Relaxed surfaces of CsVCu2S4 (P2221)

Miller indices refer to the conventional cell with roughly a = 5.4 Å, b = 5.4 Å, c = 14.3 Å. A slab's termination, or an adsorbate's site, needn't be the most stable one. Unless it was free, the lattice is the bulk crystal's, which may come from another functional.

A (001) slab (4 Cs, 8 Cu, 16 S and 4 V atoms), relaxed in r2SCAN+rVV10:
32
Lattice="7.593 0 0 -0.0015 7.593 0 0 0 30.7843" pbc="T T F"
Cs 2.764 2.774 8.475
S 1.015 0.752 10.509
S 4.821 0.996 10.528
S 4.82 4.55 10.523
S 1.014 4.794 10.515
Cu 2.92 0.876 11.788
Cu 6.721 0.879 11.785
V 4.824 2.772 11.796
Cu 2.917 4.671 11.789
Cu 6.722 4.668 11.786
V 1.021 6.569 11.772
S 2.791 6.575 13.046
S 6.842 6.575 13.045
S 3.044 2.778 13.062
S 6.602 2.779 13.054
Cs 1.025 1.014 15.393
Cs 4.809 4.822 15.391
S 6.575 2.806 17.73
S 2.778 3.047 17.74
S 2.777 6.589 17.738
S 6.573 6.841 17.722
V 6.568 1.028 18.988
Cu 0.871 2.926 18.998
Cu 4.675 2.925 18.999
V 2.772 4.819 19.013
Cu 0.873 6.714 18.995
Cu 4.671 6.717 18.996
S 0.754 1.024 20.261
S 4.792 1.024 20.257
S 0.996 4.811 20.269
S 4.548 4.812 20.275
Cs 6.569 6.561 22.309

A (001) slab (8 Cs, 16 Cu, 32 S and 8 V atoms), relaxed in r2SCAN+rVV10 with the first 34 atoms held:
64
Lattice="7.593 0 0 -0.0015 7.593 0 0 0 45.1886" pbc="T T F"
Cs 1.019 1.019 15.392
Cs 4.815 4.816 15.392
S 6.573 2.8 17.73
S 2.777 3.045 17.725
S 2.776 6.597 17.73
S 6.573 6.841 17.725
V 6.568 1.025 18.993
Cu 0.873 2.923 18.993
Cu 4.671 2.922 18.993
V 2.77 4.822 18.993
Cu 0.874 6.718 18.993
Cu 4.669 6.72 18.993
S 0.752 1.019 20.261
S 4.792 1.019 20.256
S 0.995 4.816 20.256
S 4.547 4.815 20.261
Cs 2.776 2.777 22.594
Cs 6.572 6.574 22.594
S 1.019 0.752 24.927
S 4.815 0.996 24.932
S 4.815 4.548 24.927
S 1.018 4.793 24.932
Cu 2.923 0.873 26.195
Cu 6.718 0.875 26.195
V 4.821 2.771 26.195
Cu 2.921 4.671 26.195
Cu 6.719 4.67 26.195
V 1.024 6.568 26.195
S 3.044 2.778 27.464
S 6.596 2.777 27.458
S 2.799 6.574 27.458
S 6.84 6.574 27.464
Cs 1.019 1.019 29.796
Cs 4.815 4.816 29.796
Cs 2.764 2.774 8.475
S 1.015 0.752 10.509
S 4.821 0.996 10.528
S 4.82 4.55 10.523
S 1.014 4.794 10.515
Cu 2.92 0.876 11.788
Cu 6.721 0.879 11.785
V 4.824 2.772 11.796
Cu 2.917 4.671 11.789
Cu 6.722 4.668 11.786
V 1.021 6.569 11.772
S 2.791 6.575 13.046
S 6.842 6.575 13.045
S 3.044 2.778 13.062
S 6.602 2.779 13.054
S 6.575 2.806 32.134
S 2.778 3.047 32.144
S 2.777 6.589 32.143
S 6.573 6.841 32.126
V 6.568 1.028 33.392
Cu 0.871 2.926 33.402
Cu 4.675 2.925 33.403
V 2.772 4.819 33.417
Cu 0.873 6.714 33.399
Cu 4.671 6.717 33.4
S 0.754 1.024 34.666
S 4.792 1.024 34.661
S 0.996 4.811 34.673
S 4.548 4.812 34.679
Cs 6.569 6.561 36.714
